Relaxed structures from a DFT study of MoCl5 adsorbed on Mo(321) precovered with 10.8 H per nm²

They can include metastable forms and reference structures, such as a clean host or a free molecule. Learned potentials proposed many of the starting structures, and made any amorphous part.

A slab (Cl5H12Mo67), relaxed in rev-vdW-DF2 with the first 30 atoms held:
84
Lattice="9.9571 0 0 -1.9914 11.1768 0 0 0 25" pbc="T T F"
Mo 0 0 6
Mo 7.966 1.863 6
Mo 5.974 3.726 6
Mo 3.983 5.588 6
Mo 1.991 7.451 6
Mo 0 9.314 6
Mo 2.987 0.532 6.841
Mo 0.996 2.395 6.841
Mo 8.961 4.258 6.841
Mo 6.97 6.121 6.841
Mo 4.978 7.983 6.841
Mo 2.987 9.846 6.841
Mo 5.974 1.065 7.683
Mo 3.983 2.927 7.683
Mo 1.991 4.79 7.683
Mo 0 6.653 7.683
Mo 7.966 8.516 7.683
Mo 5.974 10.379 7.683
Mo 8.961 1.597 8.525
Mo 6.97 3.46 8.525
Mo 4.978 5.322 8.525
Mo 2.987 7.185 8.525
Mo 0.996 9.048 8.525
Mo -0.996 10.911 8.525
Mo 3.983 0.266 9.366
Mo 1.991 2.129 9.366
Mo 0 3.992 9.366
Mo 7.966 5.854 9.366
Mo 5.974 7.717 9.366
Mo 3.983 9.58 9.366
Mo 6.988 0.782 10.2
Mo 4.987 2.658 10.206
Mo 3.006 4.516 10.21
Mo 1.018 6.381 10.215
Mo -0.966 8.25 10.216
Mo 6.985 10.113 10.217
Mo 7.999 3.163 11.043
Mo 0.047 1.304 11.062
Mo 6.017 5.042 11.053
Mo 4.016 6.909 11.064
Mo 2.038 8.765 11.081
Mo 0.032 10.64 11.063
Mo 4.998 0.012 11.927
Mo 3.013 1.827 11.907
Mo 1.012 3.682 11.859
Mo -0.965 5.571 11.896
Mo 6.987 7.438 11.891
Mo 5.007 9.287 11.898
Mo 6.019 2.373 12.695
Mo 3.984 4.216 12.733
Mo 0.026 7.949 12.705
Mo 8.031 9.813 12.733
Mo 7.982 0.492 12.773
Mo 2.001 6.076 12.769
Mo 8.975 2.917 13.466
Mo 6.937 4.738 13.525
Mo 4.973 6.629 13.523
Mo 2.97 8.52 13.566
Mo 1.013 10.4 13.567
Mo 1.059 0.993 13.702
H 9.077 1.206 14.178
H 7.107 2.983 14.263
Mo 1.969 3.418 14.262
H 5.085 4.894 14.298
Mo -0.099 5.301 14.283
H 3.183 6.786 14.297
Mo 7.893 7.159 14.279
Mo 5.959 9.013 14.297
Mo 3.994 10.891 14.262
Mo 4.055 1.775 14.425
H -0.208 7.184 14.606
H 7.833 9.071 14.609
H 1.738 5.317 14.709
H 5.841 10.921 14.651
H 0.104 3.563 15.033
H 8.053 5.429 15.075
H 6.115 7.299 15.108
H 4.2 9.126 15.05
Cl 1.327 8.998 15.655
Mo 2.867 0.227 16.02
Cl 0.491 0.288 16.057
Cl 5.357 0.741 16.384
Cl 2.909 2.764 16.486
Cl 0.891 10.929 18.345

A slab (Cl5H12Mo67), relaxed in rev-vdW-DF2 with the first 30 atoms held:
84
Lattice="9.9571 0 0 -1.9914 11.1768 0 0 0 25" pbc="T T F"
Mo 0 0 6
Mo 7.966 1.863 6
Mo 5.974 3.726 6
Mo 3.983 5.588 6
Mo 1.991 7.451 6
Mo 0 9.314 6
Mo 2.987 0.532 6.841
Mo 0.996 2.395 6.841
Mo 8.961 4.258 6.841
Mo 6.97 6.121 6.841
Mo 4.978 7.983 6.841
Mo 2.987 9.846 6.841
Mo 5.974 1.065 7.683
Mo 3.983 2.927 7.683
Mo 1.991 4.79 7.683
Mo 0 6.653 7.683
Mo 7.966 8.516 7.683
Mo 5.974 10.379 7.683
Mo 8.961 1.597 8.525
Mo 6.97 3.46 8.525
Mo 4.978 5.322 8.525
Mo 2.987 7.185 8.525
Mo 0.996 9.048 8.525
Mo -0.996 10.911 8.525
Mo 3.983 0.266 9.366
Mo 1.991 2.129 9.366
Mo 0 3.992 9.366
Mo 7.966 5.854 9.366
Mo 5.974 7.717 9.366
Mo 3.983 9.58 9.366
Mo 6.98 0.786 10.194
Mo 4.984 2.665 10.195
Mo 3.001 4.524 10.22
Mo 1.021 6.379 10.221
Mo -0.966 8.245 10.226
Mo 6.998 10.108 10.208
Mo 0.034 1.298 11.051
Mo 7.993 3.16 11.055
Mo 6.016 5.047 11.053
Mo 4.019 6.902 11.052
Mo 2.03 8.776 11.074
Mo 0.04 10.646 11.078
Mo 4.992 0.035 11.925
Mo 3.012 1.847 11.889
Mo 1.004 3.683 11.869
Mo -0.964 5.548 11.909
Mo 6.99 7.439 11.896
Mo 4.99 9.301 11.899
Mo 7.996 0.499 12.739
Mo 6.037 2.375 12.707
Mo 3.984 4.199 12.714
Mo 0.057 7.954 12.729
Mo 7.975 9.816 12.741
Mo 1.998 6.098 12.792
Mo 8.959 2.876 13.491
Mo 6.944 4.766 13.537
Mo 4.977 6.619 13.515
Mo 3.012 8.577 13.493
Mo 0.986 1.034 13.596
Mo 1.028 10.464 13.633
H -0.489 9.401 13.843
H 7.091 2.991 14.271
Mo 1.949 3.328 14.322
H 5.078 4.888 14.283
Mo -0.082 5.28 14.288
H 3.167 6.826 14.251
Mo 7.885 7.156 14.284
Mo 5.911 9.036 14.305
Mo 3.976 10.913 14.275
Mo 4.147 1.744 14.406
H 1.786 5.268 14.597
H -0.168 7.176 14.608
H 5.862 10.96 14.638
H 7.743 9.068 14.669
H 0.112 3.598 15.102
H 8.071 5.43 15.08
H 6.083 7.306 15.09
H 4.135 9.166 15.101
Cl 0.105 0.797 15.89
Cl 0.673 9.733 16.016
Mo 2.487 0.938 16.122
Cl 3.351 3.323 16.315
Cl 5.144 0.69 16.433
Cl 2.317 0.951 18.46

A slab (Cl5H12Mo67), relaxed in rev-vdW-DF2 with the first 30 atoms held:
84
Lattice="9.9571 0 0 -1.9914 11.1768 0 0 0 25" pbc="T T F"
Mo 0 0 6
Mo 7.966 1.863 6
Mo 5.974 3.726 6
Mo 3.983 5.588 6
Mo 1.991 7.451 6
Mo 0 9.314 6
Mo 2.987 0.532 6.841
Mo 0.996 2.395 6.841
Mo 8.961 4.258 6.841
Mo 6.97 6.121 6.841
Mo 4.978 7.983 6.841
Mo 2.987 9.846 6.841
Mo 5.974 1.065 7.683
Mo 3.983 2.927 7.683
Mo 1.991 4.79 7.683
Mo 0 6.653 7.683
Mo 7.966 8.516 7.683
Mo 5.974 10.379 7.683
Mo 8.961 1.597 8.525
Mo 6.97 3.46 8.525
Mo 4.978 5.322 8.525
Mo 2.987 7.185 8.525
Mo 0.996 9.048 8.525
Mo -0.996 10.911 8.525
Mo 3.983 0.266 9.366
Mo 1.991 2.129 9.366
Mo 0 3.992 9.366
Mo 7.966 5.854 9.366
Mo 5.974 7.717 9.366
Mo 3.983 9.58 9.366
Mo 6.982 0.783 10.192
Mo 4.982 2.665 10.204
Mo 3.003 4.52 10.213
Mo 1.016 6.382 10.215
Mo -0.964 8.243 10.217
Mo 6.985 10.113 10.216
Mo 4.013 6.912 11.048
Mo 0.046 1.315 11.057
Mo 7.995 3.165 11.053
Mo 6.011 5.042 11.054
Mo 2.033 8.777 11.089
Mo 0.034 10.644 11.065
Mo 5.013 0.024 11.914
Mo 3.013 1.824 11.904
Mo 1 3.691 11.857
Mo -0.975 5.56 11.906
Mo 6.989 7.435 11.887
Mo 4.998 9.295 11.874
Mo 6.01 2.369 12.688
Mo 3.971 4.217 12.727
Mo 0.019 7.953 12.717
Mo 7.971 9.809 12.712
Mo 7.971 0.475 12.779
Mo 1.985 6.091 12.771
Mo 8.95 2.89 13.497
Mo 6.92 4.749 13.543
Mo 4.975 6.672 13.527
Mo 3.019 8.552 13.519
Mo 1.044 10.42 13.594
Mo 1.047 1.034 13.671
H -0.532 9.37 13.934
H 8.92 1.186 14.272
H 7.093 2.982 14.264
Mo 1.959 3.407 14.263
H 5.053 4.919 14.282
Mo -0.127 5.306 14.286
H 3.186 6.816 14.271
Mo 7.865 7.175 14.298
Mo 5.952 9.034 14.308
Mo 4.102 10.895 14.347
Mo 4.065 1.785 14.422
H -0.207 7.195 14.634
H 1.722 5.334 14.671
H 0.081 3.576 15.043
H 8.037 5.434 15.101
H 6.036 7.219 15.064
H 7.535 8.71 15.326
Cl 1.709 9.093 15.713
H 5.113 9.979 15.661
Cl 0.562 0.229 16.002
Mo 2.926 0.281 16.053
Cl 5.458 0.928 16.369
Cl 2.894 2.815 16.493
Cl 0.982 10.974 18.365

A slab (Cl5H12Mo67), relaxed in rev-vdW-DF2 with the first 30 atoms held:
84
Lattice="9.9571 0 0 -1.9914 11.1768 0 0 0 25" pbc="T T F"
Mo 0 0 6
Mo 7.966 1.863 6
Mo 5.974 3.726 6
Mo 3.983 5.588 6
Mo 1.991 7.451 6
Mo 0 9.314 6
Mo 2.987 0.532 6.841
Mo 0.996 2.395 6.841
Mo 8.961 4.258 6.841
Mo 6.97 6.121 6.841
Mo 4.978 7.983 6.841
Mo 2.987 9.846 6.841
Mo 5.974 1.065 7.683
Mo 3.983 2.927 7.683
Mo 1.991 4.79 7.683
Mo 0 6.653 7.683
Mo 7.966 8.516 7.683
Mo 5.974 10.379 7.683
Mo 8.961 1.597 8.525
Mo 6.97 3.46 8.525
Mo 4.978 5.322 8.525
Mo 2.987 7.185 8.525
Mo 0.996 9.048 8.525
Mo -0.996 10.911 8.525
Mo 3.983 0.266 9.366
Mo 1.991 2.129 9.366
Mo 0 3.992 9.366
Mo 7.966 5.854 9.366
Mo 5.974 7.717 9.366
Mo 3.983 9.58 9.366
Mo 6.98 0.791 10.197
Mo 4.986 2.66 10.216
Mo 3.007 4.51 10.212
Mo 1.02 6.376 10.21
Mo -0.968 8.249 10.213
Mo 6.984 10.115 10.208
Mo 8.002 3.157 11.045
Mo 0.045 1.303 11.058
Mo 6.014 5.042 11.052
Mo 4.02 6.911 11.06
Mo 2.038 8.773 11.071
Mo 0.031 10.638 11.055
Mo 4.987 0.016 11.931
Mo 3.003 1.841 11.932
Mo 1.017 3.675 11.903
Mo -0.974 5.56 11.874
Mo 6.994 7.441 11.887
Mo 5 9.307 11.902
Mo 6.013 2.366 12.716
Mo 4 4.242 12.746
Mo 2.004 6.081 12.722
Mo 0.02 7.933 12.698
Mo 8.013 9.831 12.716
Mo 7.987 0.498 12.755
Mo 8.952 2.851 13.472
Mo 6.982 4.757 13.514
Mo 4.993 6.658 13.511
Mo 1.01 0.998 13.636
Mo 2.962 8.52 13.567
Mo 0.986 10.367 13.55
H 7.082 3.009 14.282
H 5.228 4.969 14.297
Mo -0.081 5.274 14.304
H 3.149 6.759 14.261
Mo 7.912 7.161 14.277
Mo 5.969 9.049 14.29
Mo 3.974 10.928 14.267
Mo 1.925 3.56 14.351
Mo 3.931 1.698 14.47
H 3.81 3.718 14.542
H -0.183 7.148 14.601
H 7.85 9.072 14.563
H 5.848 11.02 14.617
H 0.07 3.477 14.987
H 4.211 9.151 15.033
H 8.068 5.452 15.109
H 6.126 7.332 15.098
H 1.511 5.096 15.345
Cl 1.352 8.915 15.618
Cl 0.335 0.292 15.925
Mo 2.716 0.118 15.995
Cl 5.235 0.652 16.427
Cl 2.633 2.533 16.566
Cl 0.65 10.73 18.302

A slab (Cl5H12Mo67, net moment 0.7 μB), relaxed in rev-vdW-DF2 with the first 30 atoms held:
84
Lattice="9.9571 0 0 -1.9914 11.1768 0 0 0 25" pbc="T T F"
Mo 0 0 6
Mo 7.966 1.863 6
Mo 5.974 3.726 6
Mo 3.983 5.588 6
Mo 1.991 7.451 6
Mo 0 9.314 6
Mo 2.987 0.532 6.841
Mo 0.996 2.395 6.841
Mo 8.961 4.258 6.841
Mo 6.97 6.121 6.841
Mo 4.978 7.983 6.841
Mo 2.987 9.846 6.841
Mo 5.974 1.065 7.683
Mo 3.983 2.927 7.683
Mo 1.991 4.79 7.683
Mo 0 6.653 7.683
Mo 7.966 8.516 7.683
Mo 5.974 10.379 7.683
Mo 8.961 1.597 8.525
Mo 6.97 3.46 8.525
Mo 4.978 5.322 8.525
Mo 2.987 7.185 8.525
Mo 0.996 9.048 8.525
Mo -0.996 10.911 8.525
Mo 3.983 0.266 9.366
Mo 1.991 2.129 9.366
Mo 0 3.992 9.366
Mo 7.966 5.854 9.366
Mo 5.974 7.717 9.366
Mo 3.983 9.58 9.366
Mo 6.976 0.788 10.192
Mo 4.987 2.668 10.21
Mo 3.011 4.521 10.219
Mo 1.02 6.382 10.234
Mo -0.967 8.253 10.224
Mo 6.992 10.116 10.201
Mo 0.028 1.296 11.053
Mo 7.993 3.165 11.055
Mo 6.016 5.051 11.056
Mo 4.027 6.907 11.067
Mo 2.026 8.781 11.082
Mo 0.035 10.639 11.079
Mo 2.996 1.853 11.838
Mo 1.012 3.671 11.886
Mo -0.958 5.568 11.906
Mo 7.005 7.451 11.897
Mo 4.999 9.313 11.906
Mo 3.002 11.173 11.9
Mo 7.985 0.51 12.728
Mo 6.022 2.366 12.71
Mo 2.014 6.085 12.739
Mo 8.006 9.823 12.747
Mo 3.953 4.201 12.789
Mo 0.027 7.985 12.762
Mo 8.959 2.872 13.494
Mo 6.966 4.767 13.531
Mo 4.994 6.643 13.527
Mo 0.969 1.013 13.615
Mo 3.049 8.566 13.568
Mo 0.975 10.468 13.619
H 1.536 7.477 13.988
H 2.828 5.027 14.178
Mo -0.107 5.297 14.237
Mo 4.037 1.589 14.286
H 7.081 3.007 14.273
H 5.173 4.88 14.281
Mo 7.884 7.186 14.296
Mo 5.932 9.092 14.296
Mo 3.976 10.919 14.3
Mo 2.013 3.305 14.361
H 3.563 7.107 14.636
H 7.825 9.105 14.622
H 5.856 11.018 14.631
H -0.256 7.18 14.703
H 0.061 3.586 14.985
H 8.048 5.456 15.1
H 6.095 7.349 15.07
H 4.204 9.27 15.223
Cl 0.051 0.74 15.899
Cl 0.677 9.697 15.932
Mo 2.408 0.93 16.156
Cl 5.073 0.945 16.39
Cl 2.22 3.346 16.773
Cl 2.373 0.58 18.491

A slab (H12Mo66), relaxed in rev-vdW-DF2 with the first 30 atoms held:
78
Lattice="9.9571 0 0 -1.9914 11.1768 0 0 0 25" pbc="T T F"
Mo 0 0 6
Mo 7.966 1.863 6
Mo 5.974 3.726 6
Mo 3.983 5.588 6
Mo 1.991 7.451 6
Mo 0 9.314 6
Mo 2.987 0.532 6.841
Mo 0.996 2.395 6.841
Mo 8.961 4.258 6.841
Mo 6.97 6.121 6.841
Mo 4.978 7.983 6.841
Mo 2.987 9.846 6.841
Mo 5.974 1.065 7.683
Mo 3.983 2.927 7.683
Mo 1.991 4.79 7.683
Mo 0 6.653 7.683
Mo 7.966 8.516 7.683
Mo 5.974 10.379 7.683
Mo 8.961 1.597 8.525
Mo 6.97 3.46 8.525
Mo 4.978 5.322 8.525
Mo 2.987 7.185 8.525
Mo 0.996 9.048 8.525
Mo -0.996 10.911 8.525
Mo 3.983 0.266 9.366
Mo 1.991 2.129 9.366
Mo 0 3.992 9.366
Mo 7.966 5.854 9.366
Mo 5.974 7.717 9.366
Mo 3.983 9.58 9.366
Mo 6.988 0.796 10.211
Mo 4.995 2.669 10.207
Mo 3.002 4.527 10.227
Mo 1.017 6.377 10.232
Mo -0.969 8.237 10.232
Mo 6.993 10.107 10.219
Mo 0.04 10.618 11.049
Mo 0.037 1.302 11.057
Mo 7.996 3.171 11.058
Mo 6.015 5.039 11.062
Mo 4.021 6.896 11.064
Mo 2.031 8.753 11.063
Mo 5.014 0.012 11.873
Mo 3.032 1.835 11.89
Mo 1.027 3.702 11.904
Mo -0.968 5.569 11.924
Mo 6.987 7.453 11.916
Mo 4.999 9.304 11.91
Mo 7.995 0.504 12.772
Mo 5.98 2.359 12.765
Mo 4.003 4.213 12.754
Mo 2 6.116 12.815
Mo 0.049 7.964 12.792
Mo 7.986 9.822 12.787
Mo 0.979 1.06 13.458
Mo 8.947 2.865 13.496
Mo 6.943 4.773 13.547
Mo 4.979 6.633 13.53
Mo 3.003 8.569 13.501
Mo 1.016 10.447 13.465
H -0.381 9.33 14.057
Mo 1.956 3.363 14.207
Mo 3.895 10.922 14.243
Mo 3.944 1.545 14.274
H 7.106 3.007 14.297
H 5.091 4.894 14.317
Mo -0.093 5.284 14.307
H 3.191 6.843 14.293
Mo 7.862 7.163 14.307
Mo 5.885 9.066 14.333
H 1.755 5.293 14.69
H -0.19 7.168 14.662
H 7.703 9.076 14.75
H 5.803 10.996 14.679
H 0.105 3.534 15.067
H 8.053 5.429 15.101
H 6.057 7.333 15.111
H 4.094 9.239 15.16
